Relaxed structures: V2Pd

Films of V2Pd with (100) faces were cut to different thicknesses. Each has the bulk's composition, and bare surfaces. The in-plane lattice was held at the bulk's, and all atoms relaxed.

The (100) surface of V2Pd (P4/nmm), 4.4 Å film, relaxed in r2SCAN:
9
Lattice="2.9709 0 0 0 9.3841 0 0 0 15.9487" pbc="T T F"
Pd 0 5.89 6.214
V 0 8.411 6.651
V 0 2.219 6.925
V 1.485 0.517 7.974
Pd 1.485 4.16 7.974
V 1.485 6.972 7.974
V 0 2.219 9.023
V 0 8.411 9.297
Pd 0 5.89 9.735

The (100) surface of V2Pd (P4/nmm), 4.4 Å film, relaxed in PBEsol:
9
Lattice="2.9487 0 0 0 9.3205 0 0 0 15.9487" pbc="T T F"
Pd 0 5.834 6.235
V 0 8.364 6.658
V 0 2.213 6.928
V 1.474 0.502 7.974
Pd 1.474 4.142 7.974
V 1.474 6.917 7.974
V 0 2.213 9.021
V 0 8.364 9.29
Pd 0 5.834 9.714

The (100) surface of V2Pd (P4/nmm), 5.9 Å film, spin-polarized, relaxed in r2SCAN (doubtful):
12
Lattice="2.9709 0 0 0 9.3841 0 0 0 17.423" pbc="T T F"
V 0 2.028 6.457
Pd 0 5.837 6.499
V 0 8.574 6.585
Pd 1.485 3.785 7.761
V 1.485 0.7 7.947
V 1.485 7.105 8.099
V 0 2.279 9.324
V 0 8.684 9.476
Pd 0 5.599 9.662
V 1.485 0.81 10.838
Pd 1.485 3.547 10.924
V 1.485 7.357 10.966

The (100) surface of V2Pd (P4/nmm), 5.9 Å film, spin-polarized, relaxed in PBEsol:
12
Lattice="2.9487 0 0 0 9.3205 0 0 0 17.423" pbc="T T F"
Pd 0 5.691 6.424
V 0 1.962 6.646
V 0 8.388 6.629
Pd 1.474 3.766 7.768
V 1.474 0.684 7.975
V 1.474 6.976 7.999
V 0 2.344 9.424
V 0 8.637 9.448
Pd 0 5.554 9.655
V 1.474 0.932 10.794
V 1.474 7.359 10.777
Pd 1.474 3.63 10.999

The (100) surface of V2Pd (P4/nmm), 7.4 Å film, spin-polarized, relaxed in r2SCAN (doubtful):
15
Lattice="2.9709 0 0 0 9.3841 0 0 0 18.8973" pbc="T T F"
Pd 0 5.828 6.369
V 0 8.648 6.542
V 0 2.031 6.552
Pd 1.485 3.804 7.779
V 1.485 7.108 7.932
V 1.485 0.708 8.015
V 0 2.391 9.449
Pd 0 5.613 9.449
V 0 8.583 9.449
V 1.485 0.708 10.882
V 1.485 7.108 10.966
Pd 1.485 3.804 11.119
V 0 2.031 12.345
V 0 8.648 12.355
Pd 0 5.828 12.528

The (100) surface of V2Pd (P4/nmm), 7.4 Å film, spin-polarized, relaxed in PBEsol:
15
Lattice="2.9487 0 0 0 9.3205 0 0 0 18.8973" pbc="T T F"
Pd 0 5.76 6.432
V 0 1.985 6.629
V 0 8.571 6.638
Pd 1.474 3.766 7.757
V 1.474 0.735 8.01
V 1.474 7.092 7.95
V 0 2.385 9.449
Pd 0 5.558 9.449
V 0 8.586 9.449
V 1.474 0.735 10.888
V 1.474 7.092 10.947
Pd 1.474 3.766 11.14
V 0 1.985 12.269
V 0 8.571 12.26
Pd 0 5.76 12.465
